Orthorhombic TlNbO4 from first principles

TlNbO4 was derived from InNbO4 (Pnc2; itself a constructed crystal) by replacing In by Tl.

r2SCAN: meta-GGA DFT (our DFT code), gave the structure
HSE06: hybrid DFT (our DFT code), at the r2SCAN geometry
PBEsol: plane-wave DFT (our DFT code), relaxed for itself

Computing times, on virtual CPUs of a shared AMD EPYC server
Method | k-points | One run
r2SCAN (our DFT code) | 5×6×5 | 55 s on 1 CPU
PBEsol (our DFT code) | 5×6×5 | 32 s on 1 CPU
r2SCAN+D3(BJ)-ATM (our DFT code) | 5×6×5 | 29 s on 1 CPU
HSE06 (our DFT code) | 3×3×3 | 38 s on 1 CPU
DD-RSH-CAM (our DFT code) | 3×3×3 | 56 s on 1 CPU
HSE06+BSE (VASP) | 5×5×4 | not given
One run is the wall time to compute the 12-atom cell from scratch, at fixed geometry with those k-points, plus any analysis of its bands, orbitals and charges, which differs between methods. One run of DD-RSH-CAM (our DFT code) leaves out the run for its permittivity. The time of a method with +BSE in its name includes its semilocal bands and screening, but not the run whose gap it borrows.

Spin-orbit coupling is left out of the properties listed below, though the crystal holds Tl.

Band gap (eV): r2SCAN gives 2.43, HSE06 gives 3.39, PBEsol gives 1.97
Formation energy (eV/atom): r2SCAN gives −2.014, PBEsol gives −1.871
Volume per atom (Å³): r2SCAN gives 12.86, PBEsol gives 12.79
Mean static permittivity: r2SCAN gives 27.3, PBEsol gives 29.5
Bulk modulus (GPa): PBEsol gives 134
Harmonic-mean electron mass (m_e): r2SCAN gives 0.915, PBEsol gives 0.841

In r2SCAN the gap is indirect; the valence edge is mainly O p; the conduction edge is mainly Tl s and O p. In VASP, PBEsol gives a harmonic-mean electron mass of 0.909 m_e (while in our DFT code it gives 0.841 m_e). Excitons were added by the Bethe-Salpeter equation (HSE06+BSE, in VASP), on r2SCAN bands moved rigidly to the gap of HSE06. In tests, such excitons' binding energies lay 10 to 90% above those of published calculations. The ions are held still. In a polar crystal their screening weakens the real binding, at times severalfold if it is well under 1 eV. The equation's k-mesh and limited bands can put its refractive index 5% off, or 10% near the absorption edge. HSE06's gap is often 1 to 3 eV too narrow in a wide-gap crystal, and about 1 eV in a thin film, which puts the excitons too low by as much, and an index up to 15% too high. In HSE06+BSE, the lowest direct exciton's binding energy is 0.41 eV and the mean refractive index at 589 nm is 2.55. The binding energy counts from the smallest direct gap, and that exciton is dark or weak.

At 0 K, r2SCAN finds no imaginary vibration at the zone centre.

data_TlNbO4
_symmetry_space_group_name_H-M 'Pnc2'
_symmetry_Int_Tables_number 30
_cell_length_a 5.358
_cell_length_b 4.93
_cell_length_c 5.842
_cell_angle_alpha 90
_cell_angle_beta 90
_cell_angle_gamma 90
loop_
_atom_site_label
_atom_site_fract_x
_atom_site_fract_y
_atom_site_fract_z
O1 0.2002 0.198 0.2759
O2 0.6462 0.2487 0.0638
Nb1 0.5 0 0.3649
Tl1 0 0 0.974

Nb has 6 O at 1.87 to 2.28 Å; Tl has 6 O at 2.17 to 2.32 Å.